Relaxed point defects in CaLaMgTaO6 (P21)

Each is one defect in a periodic cell, named by the atoms that it adds and removes. Nearby atoms may have rearranged, and its site needn't be the most stable one. Unless it was free, the lattice is the bulk crystal's, which may come from another functional.

O in place of one Mg atom (Ca8La8Mg7O49Ta8, charge -3, atomic moments summing to 0.9 μB), loosely relaxed in r2SCAN+rVV10:
80
Lattice="-11.0563 0 0.0076 -5.5159 5.6171 -7.8671 -5.5159 -5.6171 -7.8671" pbc="T T T"
Ta -20.694 -0.053 -13.853
Ta -15.175 -0.01 -13.871
O -16.749 1.129 -13.456
O -16.328 -1.639 -13.393
O -10.799 -1.645 -13.377
O -11.207 1.105 -13.364
La -12.438 -0.295 -11.861
O -14.783 -0.045 -11.85
O -9.132 0.082 -11.914
La -17.815 -0.191 -11.762
La -15.218 2.637 -11.823
La -9.768 2.588 -11.843
O -18.436 -2.624 -11.697
O -18.451 2.802 -11.746
O -10.987 -1.69 -10.391
O -16.501 1.372 -10.378
O -11.407 1.232 -10.33
O -16.399 3.93 -10.159
O -16.455 -1.638 -10.12
Mg -15.185 -0.02 -9.808
O -8.348 -4.189 -9.732
Ta -12.397 -2.858 -9.692
Ca -9.647 -0.062 -9.669
O -7.542 0.809 -9.663
Ta -6.934 2.695 -9.742
Ta -12.435 2.797 -9.724
Ta -6.959 -2.874 -9.632
O -13.999 -4.012 -9.512
O -13.556 -1.239 -9.491
O -8.944 2.284 -9.515
O -13.984 1.625 -9.446
O -13.561 4.397 -9.427
O -8.068 -1.506 -9.08
O -12.055 -3.007 -7.868
Ca -15.093 -2.6 -7.92
O -6.408 2.538 -7.887
O -11.963 2.601 -7.864
Ca -15.179 3.01 -7.925
Ca -6.966 -5.464 -7.83
Ca -12.465 -5.382 -7.832
O -6.283 -3.169 -7.847
O -15.67 -0.176 -7.841
Ca -12.677 0.257 -7.845
O -15.743 5.35 -7.819
O -10.177 5.318 -7.834
O -10.464 0.021 -7.658
Ca -6.914 0.071 -7.619
Ca -9.726 2.953 -7.532
O -14.13 -4.034 -6.304
O -13.593 4.452 -6.269
O -13.662 -1.203 -6.245
O -8.552 1.489 -6.192
O -14.118 1.586 -6.213
O -8.106 4.366 -6.244
O -8.444 -4.171 -6.122
O -8.146 -1.184 -6.074
Mg -6.949 -2.865 -5.963
Ta -15.205 -0.06 -5.962
Mg -12.44 -2.826 -5.926
Ta -9.756 -0.105 -5.931
Mg -6.922 2.725 -5.928
Mg -12.457 2.789 -5.872
O -5.366 -1.601 -5.603
O -5.72 1.113 -5.535
O -10.961 -1.551 -5.365
O -11.222 1.212 -5.36
O -3.761 -0.036 -3.994
O -7.375 -2.674 -3.874
La -6.936 -0.205 -3.909
O -9.264 0.027 -3.904
La -4.181 2.507 -3.883
O -7.405 2.787 -3.899
La -12.404 -0.215 -3.752
La -9.75 2.563 -3.845
O -5.428 -1.613 -2.374
O -11.195 1.225 -2.329
O -5.74 1.19 -2.313
Mg -4.13 -0.107 -1.892
Mg -9.691 -0.049 -1.885
O -2.316 -1.131 -1.657

O in place of one Ta atom (Ca8La8Mg8O49Ta7, charge +1, atomic moments summing to 1.7 μB), loosely relaxed in r2SCAN+rVV10:
80
Lattice="-11.0563 0 0.0076 -5.5159 5.6171 -7.8671 -5.5159 -5.6171 -7.8671" pbc="T T T"
O -19.135 -1.135 -14.061
O -13.581 -1.121 -14.085
Ta -20.712 0 -13.865
Ta -15.174 -0.008 -13.882
O -16.317 -1.623 -13.453
O -16.752 1.124 -13.456
O -10.836 -1.575 -13.389
O -11.231 1.167 -13.431
O -14.759 0.047 -11.857
La -17.916 -0.186 -11.814
La -12.378 -0.181 -11.797
O -9.207 0.152 -11.835
La -15.288 2.531 -11.804
La -9.622 2.643 -11.808
O -18.385 -2.698 -11.75
O -12.913 -2.685 -11.741
O -10.863 -1.651 -10.259
O -16.738 1.158 -10.275
O -16.394 -1.628 -10.162
O -11.17 1.289 -10.228
Ta -6.897 -2.824 -9.754
Mg -9.719 -0.098 -9.844
Mg -15.117 -0.039 -9.781
Ta -12.405 2.828 -9.766
Ta -12.422 -2.806 -9.742
O -8.44 -4.035 -9.485
O -14.003 -3.919 -9.473
O -8.028 -1.193 -9.497
O -13.959 1.644 -9.541
O -13.51 4.438 -9.451
O -13.47 -1.173 -9.437
O -8.368 1.919 -9.273
O -7.268 2.909 -9.236
O -7.891 4.248 -9.218
Ca -6.908 0.228 -7.953
O -6.535 2.685 -7.989
Ca -15.164 3.049 -8.035
O -11.837 -3.032 -7.928
O -6.404 -2.95 -7.896
Ca -15.147 -2.552 -7.875
Ca -9.558 -2.567 -7.87
O -10.142 -0.109 -7.88
O -11.95 2.633 -7.902
O -10.158 5.425 -7.868
Ca -12.485 -5.389 -7.815
O -15.681 -0.19 -7.844
Ca -12.49 0.281 -7.809
O -15.726 5.407 -7.831
Ca -6.928 -5.3 -7.732
Ca -9.718 3.065 -7.716
O -14.1 -4.015 -6.315
O -8.565 -4.001 -6.258
O -8.056 -1.087 -6.265
O -14.134 1.636 -6.291
O -13.607 -1.153 -6.228
O -8.62 1.653 -6.155
Mg -12.403 -2.834 -6.012
Ta -15.18 0.003 -5.996
Ta -9.678 -0.008 -6.016
Mg -6.9 -2.783 -5.93
Mg -12.466 2.79 -5.939
Mg -6.971 2.823 -5.866
O -10.771 -1.619 -5.599
O -11.291 1.102 -5.556
O -5.727 1.187 -5.624
O -5.286 -1.566 -5.505
O -12.828 -2.755 -4.003
La -6.898 -0.214 -3.982
O -9.285 0.052 -3.954
O -3.655 0.076 -3.979
La -4.175 2.596 -3.985
O -7.369 -2.704 -3.893
La -12.325 -0.347 -3.893
La -9.752 2.599 -3.935
O -10.683 -1.593 -2.383
O -5.335 -1.611 -2.358
O -5.763 1.25 -2.441
O -11.274 1.241 -2.338
Mg -4.246 0.049 -1.951
Mg -9.633 0.079 -1.869

O in place of one Ta atom (Ca8La8Mg8O49Ta7, charge -1, atomic moments summing to 1.7 μB), loosely relaxed in r2SCAN+rVV10:
80
Lattice="-11.0563 0 0.0076 -5.5159 5.6171 -7.8671 -5.5159 -5.6171 -7.8671" pbc="T T T"
O -13.593 -1.112 -14.052
Ta -20.704 0.004 -13.859
Ta -15.189 -0.002 -13.869
O -16.34 -1.594 -13.436
O -10.839 -1.571 -13.391
O -16.777 1.129 -13.442
O -11.245 1.16 -13.436
O -14.765 0.033 -11.851
O -9.221 0.093 -11.868
La -12.395 -0.183 -11.805
La -9.545 2.615 -11.771
O -18.366 -2.696 -11.749
O -12.92 -2.694 -11.745
La -17.898 -0.173 -11.722
La -15.435 2.496 -11.667
O -10.865 -1.659 -10.267
O -16.796 1.041 -10.196
O -11.261 1.23 -10.212
O -16.336 -1.731 -10.126
Mg -9.704 -0.097 -9.843
Mg -15.178 -0.046 -9.767
Ta -12.418 2.833 -9.773
Ta -12.422 -2.801 -9.744
Ta -6.884 -2.848 -9.742
O -8.462 -4.009 -9.48
O -13.999 -3.915 -9.459
O -8.004 -1.224 -9.496
O -8.717 1.638 -9.479
O -13.988 1.666 -9.496
O -13.481 -1.169 -9.44
O -13.467 4.468 -9.431
O -6.966 3.246 -9.218
O -7.86 4.369 -9.143
Ca -6.937 0.446 -8.153
Ca -15.141 3.107 -7.997
O -11.834 -3.02 -7.926
O -6.399 -2.989 -7.881
Ca -15.158 -2.54 -7.889
O -10.181 -0.184 -7.873
O -11.908 2.64 -7.912
O -6.467 2.876 -7.938
Ca -9.623 3.082 -7.871
O -10.156 5.436 -7.865
Ca -12.476 -5.372 -7.795
Ca -9.543 -2.557 -7.847
O -15.752 -0.189 -7.828
Ca -12.48 0.305 -7.835
O -15.725 5.446 -7.834
Ca -6.92 -5.282 -7.677
O -14.101 -4.009 -6.322
O -8.57 -4.005 -6.254
O -13.623 -1.119 -6.329
O -8.027 -1.066 -6.287
O -14.128 1.644 -6.295
O -8.599 1.671 -6.287
O -13.644 4.456 -6.258
Mg -12.422 -2.797 -6.005
Ta -15.19 0.005 -6.014
Ta -9.644 -0.002 -6.026
Mg -6.908 -2.766 -5.909
Mg -12.442 2.796 -5.949
Mg -6.962 2.835 -5.875
O -10.74 -1.612 -5.569
O -11.265 1.112 -5.556
O -5.702 1.222 -5.58
O -5.274 -1.561 -5.479
O -12.875 -2.652 -4.055
La -6.871 -0.215 -3.991
O -3.645 0.081 -3.978
O -9.205 0.157 -4.002
La -9.765 2.592 -3.959
La -4.148 2.609 -3.991
O -7.419 -2.684 -3.872
La -12.31 -0.384 -3.874
O -5.765 1.244 -2.424
O -10.659 -1.556 -2.348
O -5.301 -1.64 -2.339
O -11.273 1.219 -2.35
Mg -4.224 0.06 -1.953
Mg -9.622 0.072 -1.892

O in place of one Ta atom (Ca8La8Mg8O49Ta7, charge -3), loosely relaxed in r2SCAN+rVV10:
80
Lattice="-11.0563 0 0.0076 -5.5159 5.6171 -7.8671 -5.5159 -5.6171 -7.8671" pbc="T T T"
O -19.097 -1.103 -14.044
Ta -20.698 -0.051 -13.905
Ta -15.175 -0.025 -13.869
O -11.211 1.17 -13.466
O -16.29 -1.607 -13.431
O -10.864 -1.571 -13.367
O -16.735 1.134 -13.436
O -14.646 -0.011 -11.892
O -18.353 -2.612 -11.753
La -12.313 -0.158 -11.809
O -9.271 0.136 -11.845
La -9.632 2.606 -11.838
O -12.934 -2.664 -11.75
La -15.293 2.543 -11.724
La -17.922 0.081 -11.601
O -10.866 -1.638 -10.252
O -16.542 1.158 -10.255
O -11.175 1.265 -10.194
O -16.337 -1.677 -10.112
Ta -12.429 -2.806 -9.753
Ta -6.924 -2.791 -9.793
Mg -15.099 -0.057 -9.807
Mg -9.698 -0.055 -9.768
Ta -12.355 2.854 -9.715
O -8.607 -3.747 -9.552
O -14.027 -3.904 -9.463
O -7.985 -1.125 -9.51
O -13.874 1.638 -9.501
O -13.452 -1.163 -9.422
O -8.318 1.52 -9.307
O -7.413 2.658 -8.944
Ca -15.469 2.888 -8.325
Ca -9.466 3.19 -7.994
Ca -6.966 -5.334 -7.893
O -11.853 -3.025 -7.927
O -6.461 -2.902 -7.901
Ca -15.19 -2.518 -7.887
Ca -6.89 0.071 -7.888
O -11.805 2.653 -7.885
O -15.738 5.323 -7.853
Ca -12.489 -5.358 -7.778
Ca -9.577 -2.541 -7.784
O -15.658 -0.16 -7.849
O -10.222 -0.218 -7.824
Ca -12.497 0.324 -7.802
O -6.537 2.311 -7.813
O -10.228 5.492 -7.848
O -14.134 -4.033 -6.403
O -8.066 4.473 -6.361
O -8.547 -4.018 -6.27
O -13.62 -1.146 -6.295
O -14.124 1.68 -6.34
O -8.089 -1.096 -6.211
O -8.721 1.691 -6.218
Mg -12.431 -2.816 -5.997
Ta -15.131 0.045 -5.994
Ta -9.749 0.03 -5.958
Mg -6.911 -2.81 -5.931
Mg -12.428 2.837 -5.936
Mg -6.998 2.787 -5.889
O -5.276 -1.565 -5.563
O -5.724 1.182 -5.575
O -10.773 -1.644 -5.537
O -11.337 1.085 -5.488
O -12.955 -2.899 -4.078
La -6.852 -0.244 -4.002
O -9.179 0.187 -3.982
O -3.716 0.171 -4.034
La -4.137 2.633 -3.98
O -7.306 -2.716 -3.873
La -9.791 2.598 -3.941
La -12.387 -0.611 -3.569
O -10.601 -1.617 -2.376
O -5.269 -1.629 -2.356
O -5.793 1.249 -2.436
O -11.315 1.242 -2.271
Mg -9.609 0.014 -1.921
Mg -4.186 0.108 -1.942
O -2.515 -0.8 -1.66
O -7.876 -1.128 -1.597

O in place of one Ta atom (Ca8La8Mg8O49Ta7, charge -5), loosely relaxed in r2SCAN+rVV10:
80
Lattice="-11.0563 0 0.0076 -5.5159 5.6171 -7.8671 -5.5159 -5.6171 -7.8671" pbc="T T T"
O -19.165 -1.152 -14.107
O -13.599 -1.129 -14.104
Ta -20.737 0.013 -13.854
Ta -15.192 -0.023 -13.909
O -16.79 1.102 -13.531
O -16.384 -1.569 -13.41
O -11.196 1.205 -13.386
O -10.892 -1.489 -13.304
O -14.765 -0.021 -11.873
O -9.21 0.062 -11.879
O -18.331 -2.657 -11.753
La -12.419 -0.151 -11.845
La -17.908 -0.116 -11.774
O -12.991 -2.655 -11.724
La -15.471 2.506 -11.685
La -9.404 2.601 -11.61
O -10.885 -1.657 -10.278
O -16.717 1.022 -10.266
O -11.383 1.163 -10.214
O -16.332 -1.754 -10.091
Ta -12.442 -2.797 -9.757
Mg -15.172 -0.066 -9.756
Mg -9.745 -0.049 -9.81
Ta -6.926 -2.821 -9.711
Ta -12.408 2.795 -9.745
O -8.61 -3.811 -9.556
O -8.744 1.594 -9.642
O -7.981 -1.168 -9.514
O -14.016 1.671 -9.484
O -14.037 -3.891 -9.434
O -13.481 -1.154 -9.412
Ca -7 0.748 -8.462
Ca -15.283 3.171 -8.232
Ca -9.23 3.161 -8.166
O -6.747 3.157 -8.237
O -6.467 -3.069 -7.874
O -11.838 -2.997 -7.936
O -10.238 -0.247 -7.853
O -11.853 2.627 -7.917
O -10.194 5.444 -7.884
O -15.681 5.474 -7.856
Ca -12.496 -5.363 -7.798
Ca -15.226 -2.555 -7.832
Ca -9.544 -2.531 -7.785
O -15.762 -0.239 -7.821
Ca -12.514 0.311 -7.785
O -5.957 2.273 -7.322
O -14.087 -4.026 -6.345
O -13.645 -1.145 -6.301
O -14.133 1.635 -6.341
O -8.629 1.689 -6.336
O -8.612 -4.007 -6.215
O -8.087 -1.12 -6.215
Mg -12.419 -2.794 -6.034
Ta -15.227 0.016 -6
Ta -9.657 0.033 -6.031
Mg -12.448 2.797 -5.982
Mg -6.914 -2.83 -5.913
Mg -6.966 2.786 -5.8
O -10.746 -1.61 -5.579
O -5.273 -1.591 -5.483
O -11.282 1.113 -5.538
O -5.648 1.164 -5.272
O -12.746 -2.833 -4.108
La -6.868 -0.316 -3.978
O -3.629 0.158 -4.023
O -9.163 0.267 -4.026
La -9.841 2.602 -3.978
La -4.12 2.609 -3.987
O -7.451 -2.743 -3.872
La -12.363 -0.54 -3.716
O -5.358 -1.653 -2.39
O -10.585 -1.54 -2.415
O -5.827 1.227 -2.385
O -11.334 1.204 -2.313
Mg -9.599 0.069 -1.962
Mg -4.196 0.072 -1.995
O -2.612 -1.014 -1.809
O -7.909 -1.129 -1.585
Ca -1.386 -0.088 -0.199

O in place of one Ta atom (Ca8La8Mg8O49Ta7, charge +2, atomic moments summing to 2.5 μB), loosely relaxed in r2SCAN+rVV10:
80
Lattice="-11.0563 0 0.0076 -5.5159 5.6171 -7.8671 -5.5159 -5.6171 -7.8671" pbc="T T T"
O -19.138 -1.153 -14.065
O -13.611 -1.116 -14.035
Ta -20.712 -0.007 -13.865
Ta -15.213 0.01 -13.887
O -16.788 1.129 -13.464
O -16.327 -1.608 -13.429
O -10.844 -1.568 -13.373
O -11.233 1.163 -13.425
La -15.213 2.619 -11.859
La -17.911 -0.234 -11.821
La -12.398 -0.159 -11.782
O -14.832 0.115 -11.819
O -9.186 0.149 -11.846
La -9.73 2.63 -11.815
O -18.379 -2.721 -11.75
O -12.918 -2.668 -11.735
O -16.608 1.216 -10.393
O -10.871 -1.64 -10.252
O -16.384 -1.645 -10.163
O -11.154 1.286 -10.229
Mg -9.703 -0.098 -9.858
Mg -15.118 -0.033 -9.756
Ta -12.422 -2.806 -9.744
Ta -6.885 -2.824 -9.743
Ta -12.396 2.829 -9.739
O -8.428 -4.045 -9.479
O -13.996 -3.938 -9.496
O -8.015 -1.193 -9.494
O -13.922 1.632 -9.506
O -13.483 -1.181 -9.429
O -13.503 4.424 -9.442
O -8.3 1.884 -9.305
O -7.23 2.893 -9.256
O -7.879 4.204 -9.189
O -6.489 2.635 -8.013
Ca -15.124 3.036 -7.989
O -11.835 -3.04 -7.94
O -6.403 -2.952 -7.885
Ca -15.141 -2.554 -7.895
Ca -9.565 -2.576 -7.886
O -10.117 -0.087 -7.892
Ca -6.942 0.188 -7.865
O -11.918 2.63 -7.888
O -10.153 5.422 -7.866
Ca -12.492 -5.384 -7.823
O -15.693 -0.18 -7.836
Ca -12.487 0.269 -7.815
O -15.734 5.377 -7.829
Ca -6.935 -5.314 -7.722
Ca -9.682 3.04 -7.721
O -14.111 -4.025 -6.339
O -14.11 1.615 -6.293
O -8.577 -3.999 -6.243
O -13.631 -1.178 -6.198
O -8.085 -1.124 -6.233
Mg -12.407 -2.838 -6.052
O -8.589 1.62 -6.13
Ta -15.2 0.015 -5.985
Ta -9.696 -0.017 -6.031
Mg -6.9 -2.791 -5.936
Mg -12.455 2.787 -5.939
Mg -6.962 2.834 -5.86
O -10.807 -1.608 -5.642
O -11.27 1.122 -5.555
O -5.73 1.194 -5.616
O -5.312 -1.552 -5.517
O -12.916 -2.652 -4.074
La -6.9 -0.212 -3.967
O -3.682 0.094 -3.979
La -4.171 2.608 -3.977
O -7.317 -2.712 -3.889
La -12.354 -0.243 -3.887
O -9.32 -0.028 -3.942
La -9.759 2.586 -3.922
O -10.734 -1.528 -2.468
O -5.763 1.257 -2.445
O -5.333 -1.603 -2.345
O -11.254 1.256 -2.326
Mg -4.248 0.055 -1.953
Mg -9.637 0.063 -1.856

O in place of one Ta atom (Ca8La8Mg8O49Ta7, charge -2, atomic moments summing to 0.9 μB), loosely relaxed in r2SCAN+rVV10:
80
Lattice="-11.0563 0 0.0076 -5.5159 5.6171 -7.8671 -5.5159 -5.6171 -7.8671" pbc="T T T"
O -13.593 -1.12 -14.064
Ta -20.702 0.014 -13.86
Ta -15.189 -0.006 -13.865
O -16.777 1.123 -13.454
O -16.348 -1.591 -13.432
O -10.836 -1.581 -13.42
O -11.249 1.152 -13.44
O -14.756 0.016 -11.851
O -9.242 0.08 -11.867
La -12.397 -0.193 -11.822
O -18.368 -2.678 -11.745
O -12.913 -2.694 -11.748
La -17.901 -0.145 -11.714
La -9.482 2.59 -11.675
La -15.463 2.513 -11.623
O -10.859 -1.656 -10.265
O -16.78 1.027 -10.199
O -11.349 1.194 -10.214
O -16.333 -1.73 -10.119
Mg -15.178 -0.049 -9.76
Mg -9.723 -0.048 -9.8
Ta -12.43 2.822 -9.777
Ta -12.415 -2.799 -9.743
Ta -6.88 -2.84 -9.739
O -8.451 -4.017 -9.477
O -13.993 -3.912 -9.454
O -8.012 -1.23 -9.491
O -8.723 1.633 -9.501
O -14.023 1.688 -9.478
O -13.48 -1.17 -9.435
O -13.44 4.485 -9.429
O -7.037 3.202 -9.233
O -7.872 4.372 -9.183
Ca -6.986 0.524 -8.229
O -6.483 2.913 -7.954
Ca -15.168 3.143 -8.029
O -11.823 -3.02 -7.925
O -6.398 -3 -7.879
Ca -15.158 -2.547 -7.877
O -11.912 2.63 -7.912
Ca -9.615 3.038 -7.938
O -10.157 5.428 -7.865
Ca -12.469 -5.373 -7.79
Ca -9.53 -2.554 -7.842
O -15.772 -0.195 -7.818
O -10.226 -0.232 -7.848
Ca -12.494 0.314 -7.833
O -15.709 5.478 -7.839
Ca -6.914 -5.3 -7.694
O -14.089 -4.008 -6.308
O -8.562 -4.016 -6.264
O -13.621 -1.122 -6.344
O -8.031 -1.074 -6.284
O -14.137 1.645 -6.294
O -8.595 1.67 -6.324
O -13.644 4.46 -6.256
Mg -12.41 -2.787 -6.006
Ta -15.192 -0.009 -6.005
Ta -9.64 0 -6.027
Mg -12.444 2.795 -5.951
Mg -6.9 -2.771 -5.901
Mg -6.965 2.825 -5.884
O -5.699 1.221 -5.562
O -10.734 -1.602 -5.536
O -5.26 -1.573 -5.457
O -11.259 1.119 -5.541
O -12.83 -2.668 -4.062
La -6.856 -0.228 -3.989
O -3.631 0.084 -3.966
O -9.164 0.215 -4.022
La -9.767 2.607 -3.968
La -4.143 2.61 -3.997
O -7.427 -2.671 -3.87
La -12.277 -0.405 -3.831
O -10.634 -1.538 -2.359
O -11.261 1.233 -2.352
O -5.759 1.243 -2.42
O -5.293 -1.658 -2.323
Mg -9.605 0.062 -1.918
Mg -4.221 0.054 -1.95

O in place of one Ta atom (Ca8La8Mg8O49Ta7, charge -4, atomic moments summing to 0.9 μB), loosely relaxed in r2SCAN+rVV10:
80
Lattice="-11.0563 0 0.0076 -5.5159 5.6171 -7.8671 -5.5159 -5.6171 -7.8671" pbc="T T T"
Ta -15.174 -0.028 -13.91
Ta -20.749 0.052 -13.83
O -16.761 1.1 -13.514
O -16.358 -1.592 -13.425
O -11.197 1.221 -13.365
O -10.886 -1.494 -13.294
O -14.742 -0.031 -11.89
O -9.202 0.077 -11.86
O -18.334 -2.673 -11.755
La -17.904 -0.155 -11.787
La -12.408 -0.158 -11.836
O -12.997 -2.659 -11.738
La -15.501 2.491 -11.621
La -9.365 2.61 -11.539
O -10.887 -1.653 -10.279
O -16.744 0.976 -10.271
O -11.374 1.174 -10.214
O -16.319 -1.769 -10.092
Ta -12.442 -2.798 -9.76
Mg -15.171 -0.075 -9.754
Mg -9.735 -0.045 -9.795
Ta -12.417 2.796 -9.785
Ta -6.916 -2.818 -9.721
O -8.722 1.597 -9.556
O -8.585 -3.834 -9.534
O -7.987 -1.185 -9.51
O -14.024 1.668 -9.473
O -14.037 -3.9 -9.444
O -13.483 -1.159 -9.409
O -13.451 4.479 -9.431
O -6.63 3.275 -8.515
Ca -6.991 0.621 -8.379
Ca -9.393 3.148 -8.117
Ca -15.008 3.194 -8.007
O -6.444 -3.065 -7.879
O -11.843 -3.013 -7.941
O -11.881 2.638 -7.929
O -10.212 5.455 -7.885
Ca -12.496 -5.365 -7.79
Ca -15.204 -2.564 -7.839
Ca -9.553 -2.561 -7.781
O -10.252 -0.271 -7.846
O -15.788 -0.228 -7.821
Ca -12.511 0.31 -7.796
O -15.71 5.49 -7.82
O -6.016 2.462 -7.529
O -8.083 4.437 -6.352
O -14.067 -4.022 -6.324
O -8.558 -4.048 -6.252
O -13.637 -1.134 -6.292
O -8.065 -1.11 -6.251
O -14.138 1.645 -6.349
O -8.602 1.656 -6.342
O -13.676 4.447 -6.252
Mg -12.403 -2.794 -6.029
Ta -15.228 0.001 -5.999
Ta -9.665 0.005 -6.032
Mg -12.429 2.786 -5.968
Mg -6.912 -2.82 -5.912
Mg -6.95 2.787 -5.808
O -10.727 -1.633 -5.56
O -5.273 -1.578 -5.467
O -11.276 1.105 -5.545
O -5.689 1.2 -5.406
O -12.711 -2.81 -4.092
La -6.876 -0.287 -3.991
O -9.196 0.204 -4.005
O -3.671 0.194 -4.036
La -9.84 2.574 -3.968
La -4.121 2.621 -3.984
O -7.476 -2.723 -3.872
La -12.385 -0.502 -3.722
O -5.382 -1.636 -2.395
O -5.825 1.238 -2.425
O -10.655 -1.582 -2.28
O -11.344 1.182 -2.303
Mg -4.22 0.083 -1.992
Mg -9.622 0.05 -1.918
O -2.661 -1.035 -1.836
Ca -1.44 0.04 -0.221

Ca in place of one O atom (Ca9La8Mg8O47Ta8, charge +2), loosely relaxed in r2SCAN+rVV10:
80
Lattice="-11.0563 0 0.0076 -5.5159 5.6171 -7.8671 -5.5159 -5.6171 -7.8671" pbc="T T T"
O -13.544 -1.035 -14.145
O -19.031 -1.139 -14.027
Ta -20.614 0.014 -13.831
Ta -15.273 -0.007 -13.752
O -11.209 1.123 -13.487
O -16.302 -1.612 -13.381
O -16.803 1.137 -13.345
O -9.249 0.029 -11.851
La -9.726 2.598 -11.854
O -18.39 -2.735 -11.764
O -12.828 -2.688 -11.767
La -17.946 -0.282 -11.799
La -12.365 -0.218 -11.841
O -14.736 0.106 -11.826
La -15.162 2.66 -11.768
O -11.226 1.204 -10.262
O -16.381 -1.657 -10.209
O -10.83 -1.681 -10.175
O -10.799 3.936 -10.174
O -16.815 1.154 -10.125
O -16.372 3.899 -9.991
Ta -6.895 -2.761 -9.793
Mg -15.146 -0.038 -9.779
Mg -9.672 -0.024 -9.791
Ta -6.933 2.618 -9.846
Ta -12.422 -2.813 -9.736
Ta -12.344 2.76 -9.749
O -14.024 -3.932 -9.563
O -8.601 -3.829 -9.615
O -13.492 -1.196 -9.494
O -7.961 -1.131 -9.528
O -13.945 1.623 -9.526
O -8.509 1.639 -9.49
O -13.461 4.38 -9.535
O -7.932 4.429 -9.362
Ca -12.483 -5.402 -7.906
Ca -7.785 -4.85 -7.879
O -11.938 -3.026 -7.891
O -6.52 -2.929 -7.903
Ca -15.185 -2.661 -7.871
Ca -9.713 -2.448 -7.897
O -11.914 2.617 -7.884
Ca -14.815 2.983 -7.896
Ca -9.55 3.083 -7.873
O -15.35 5.494 -7.86
O -15.667 -0.252 -7.844
O -10.197 -0.163 -7.828
Ca -6.9 0.128 -7.824
Ca -12.504 0.206 -7.838
Ca -6.208 4.49 -7.803
O -10.093 5.539 -7.814
O -14.084 -3.962 -6.17
O -13.591 -1.153 -6.212
O -8.08 -1.098 -6.197
O -14.073 1.583 -6.248
O -8.64 1.656 -6.167
O -8.709 -3.879 -6.149
Ta -15.168 -0.041 -6.006
Ta -9.691 -0.003 -5.981
Mg -12.416 -2.802 -5.94
Mg -6.917 -2.793 -5.922
Mg -12.391 2.756 -5.916
Mg -6.953 2.663 -5.841
O -5.273 3.984 -5.748
O -5.714 1.115 -5.574
O -10.808 -1.604 -5.516
O -5.285 -1.612 -5.549
O -11.25 1.136 -5.477
O -3.713 0.072 -3.982
La -4.21 2.57 -3.964
O -7.282 -2.746 -3.9
O -12.882 -2.636 -3.885
La -12.403 -0.213 -3.871
La -6.867 -0.249 -3.94
O -9.258 0.022 -3.948
La -9.688 2.53 -3.888
O -5.799 1.188 -2.363
O -11.315 1.219 -2.268
Mg -4.195 -0.029 -1.985
Mg -9.62 -0.027 -1.948

Ca in place of one O atom (Ca9La8Mg8O47Ta8, charge +4), loosely relaxed in r2SCAN+rVV10:
80
Lattice="-11.0563 0 0.0076 -5.5159 5.6171 -7.8671 -5.5159 -5.6171 -7.8671" pbc="T T T"
O -19.113 -1.123 -14.124
Ta -15.172 -0.024 -13.867
Ta -20.684 0.044 -13.838
O -16.732 1.119 -13.457
O -11.222 1.214 -13.454
O -16.273 -1.627 -13.417
O -10.869 -1.569 -13.373
La -17.89 -0.308 -11.918
O -14.695 0.094 -11.896
O -9.194 0.143 -11.882
O -18.355 -2.783 -11.787
La -15.099 2.622 -11.819
La -12.352 -0.147 -11.739
O -13.004 -2.619 -11.602
O -16.8 1.156 -10.367
O -16.403 -1.635 -10.202
O -10.905 -1.598 -10.195
O -11.067 1.321 -10.249
Ta -17.998 2.655 -10.09
Ta -6.912 -2.765 -9.797
Mg -15.159 0.004 -9.841
Mg -9.632 0.008 -9.785
Ta -12.274 2.81 -9.805
Ta -12.464 -2.777 -9.662
O -13.846 1.612 -9.66
O -16.286 3.578 -9.734
O -8.063 -1.214 -9.594
O -8.483 -3.96 -9.529
O -13.437 4.429 -9.52
O -14.018 -3.963 -9.432
O -13.558 -1.189 -9.36
O -7.738 4.311 -9.331
O -8.16 1.607 -9.088
Ca -14.511 3.057 -7.964
Ca -12.414 -5.344 -7.874
Ca -7.182 -4.99 -7.878
O -11.871 -2.981 -7.86
O -6.469 -2.78 -7.915
Ca -9.623 -2.562 -7.919
Ca -15.155 -2.497 -7.916
O -15.718 -0.04 -7.904
O -11.985 2.643 -7.907
O -10.098 5.422 -7.861
O -10.179 -0.18 -7.815
Ca -6.98 -0.102 -7.82
Ca -12.492 0.212 -7.817
Ca -9.62 3.01 -7.818
O -15.809 5.379 -7.799
Ca -6.159 3.755 -7.587
O -7.984 4.408 -6.362
O -14.125 -3.982 -6.31
O -8.563 -4.004 -6.265
O -8.197 -1.21 -6.166
O -13.73 -1.139 -6.212
O -14.056 1.629 -6.237
Ta -15.244 0.096 -6.061
O -8.637 1.591 -6.096
Mg -12.441 -2.797 -5.989
Mg -6.944 -2.771 -5.951
Ta -9.743 -0.053 -5.957
Mg -12.378 2.787 -5.935
O -5.788 1.31 -5.707
O -5.42 -1.44 -5.629
O -11.29 1.14 -5.536
Mg -7.154 2.695 -5.518
O -10.922 -1.571 -5.416
La -4.332 -2.897 -4.164
O -12.977 -2.713 -3.985
La -12.518 -0.059 -3.969
O -3.799 0.155 -4.013
O -7.223 -2.694 -3.922
La -6.919 -0.166 -3.914
O -9.321 -0.01 -3.891
La -9.788 2.506 -3.85
La -4.203 2.65 -3.899
O -5.249 -1.612 -2.359
O -5.786 1.273 -2.368
O -11.336 1.193 -2.26
Mg -9.68 -0.029 -1.851
Mg -4.19 0.038 -1.941
